Crystal record: Ba4Li3AgHf2S10 (P1)

Ba4Li3AgHf2S10 was derived from Ba2Cu2HfS5 (C2/m; itself a constructed crystal) by replacing Cu by Li, then replacing 25% of the Li by Ag in an ordered pattern.

Our DFT code relaxed the cell in PBEsol, with our DFT code's soft PAW datasets, plane waves to 420 eV, Gaussian smearing of 0.02 eV. That geometry also served for the hybrid HSE06 (VASP).

Computing times, on virtual CPUs of a shared AMD EPYC server
Method | k-points | One run
PBEsol (our DFT code) | 3×3×3 | 3.1 min on 1 CPU
r2SCAN (VASP) | 3×3×3 | not given
mBEEF (VASP) | 3×3×3 | not given
PBE0 (VASP) | 2×2×2 | not given
HSE06 (VASP) | 2×2×2 | not given
One run is the wall time to compute the 20-atom cell from scratch, at fixed geometry with those k-points, plus any analysis of its bands, orbitals and charges, which differs between methods.

The formation energy's elemental references include the S8 molecule.

Property | Method and value
Band gap (eV) | PBEsol gives 0.77, HSE06 gives 1.71
Formation energy (eV/atom) | PBEsol gives −1.704
Volume per atom (Å³) | PBEsol gives 22.75

In PBEsol the gap is indirect; the valence edge is mainly S p; the conduction edge is mainly Hf d. PBE0 typically makes a semiconductor's gap 0.5 eV too wide. The hybrid PBE0 in the program VASP disagrees on the band gap, giving 2.40 eV.

At 0 K, the machine-learned potential PET-OMat-S+D3(BJ) finds no imaginary vibration at the zone centre.

The crystal is triclinic (P1). Its primitive cell in extended XYZ format, in Å:
20
Lattice="-6.7514 1.9777 0.2939 0.0023 7.9186 0.0006 -2.4652 -1.981 -8.4024" pbc="T T T"
S -4.538 0.007 -4.104
S -4.617 3.95 -4.055
S -8.355 7.919 -5.757
S -8.35 3.953 -5.762
S -0.922 0.062 -2.338
S -0.943 3.884 -2.334
S -4.067 -0.004 -7.804
S -4.065 3.961 -7.825
S -5.073 7.913 -0.205
S -5.136 3.965 -0.31
Ag -6.369 7.892 -2.501
Li -6.358 3.961 -2.477
Li -2.828 0.002 -5.69
Li -2.862 3.954 -5.634
Ba -3.231 5.939 -2.185
Ba -3.317 1.972 -2.137
Ba -5.96 1.973 -5.949
Ba -5.958 5.943 -5.898
Hf -2.472 -1.976 -8.4
Hf -6.725 5.967 0.286